CuHg2AlSe3S (Cm)

This crystal was modelled from AgHg2AlS4 (I-42m; itself a constructed crystal) by replacing Ag by Cu, then replacing 75% of the S by Se in an ordered pattern.

How was it computed?
Our DFT code relaxed the cell in r2SCAN, with our DFT code's soft PAW datasets, plane waves to 500 eV, Gaussian smearing of 0.02 eV. A copy was also relaxed with the hybrid HSE06 (VASP) and PBEsol (our DFT code).

Computing times, on virtual CPUs of a shared AMD EPYC server
Method | k-points | One run
r2SCAN (our DFT code) | 6×6×6 | 2.8 min on 1 CPU
PBEsol (our DFT code) | 6×6×6 | 1.9 min on 1 CPU
mBJ (VASP) | 6×6×6 | not given
HSE06 (VASP) | 3×3×3 | not given
One run is the wall time to compute the 8-atom cell from scratch, at fixed geometry with those k-points, plus any analysis of its bands, orbitals and charges, which differs between methods. Semilocal runs correct the energies, forces and stresses of HSE06 (VASP) for a coarse k-mesh, and a single run's time leaves them out.

Spin-orbit coupling is left out of the properties listed below, though the crystal holds Hg. The formation energy's elemental references include the S8 molecule. The HSE06 k-mesh is coarse, which can put its gap about 0.05 eV off.

Where are the atoms?
The crystal is monoclinic (Cm). Its primitive cell in JSON:
{"lattice_angstrom": [[-2.8599, 2.8599, 5.89], [2.8755, -2.8755, 5.9051], [2.8798, 2.8954, -5.8976]], "species": ["Al", "S", "Se", "Se", "Se", "Cu", "Hg", "Hg"], "fractional": [[0.4899, 0.5066, 0.0], [0.1479, 0.6368, 0.0], [0.3542, 0.3601, 0.5002], [0.6422, 0.1451, 0.0], [0.854, 0.8599, 0.4998], [0.0119, 0.9774, 0.0], [0.2453, 0.7524, 0.4908], [0.7545, 0.2616, 0.5092]]}

What does the calculation predict?
Property | r2SCAN | HSE06 | PBEsol
Band gap (eV) | 0.28 | 1.02 | 0.03
Formation energy (eV/atom) | −0.516 | −0.554 | −0.419
Volume per atom (Å³) | 24.42 | 24.64 | 23.91
Bulk modulus (GPa) | n/a | n/a | 63

The r2SCAN gap is so narrow that the bands may be crossed or inverted.

What is known of its stability?
At 0 K, r2SCAN finds no imaginary vibration at the zone centre.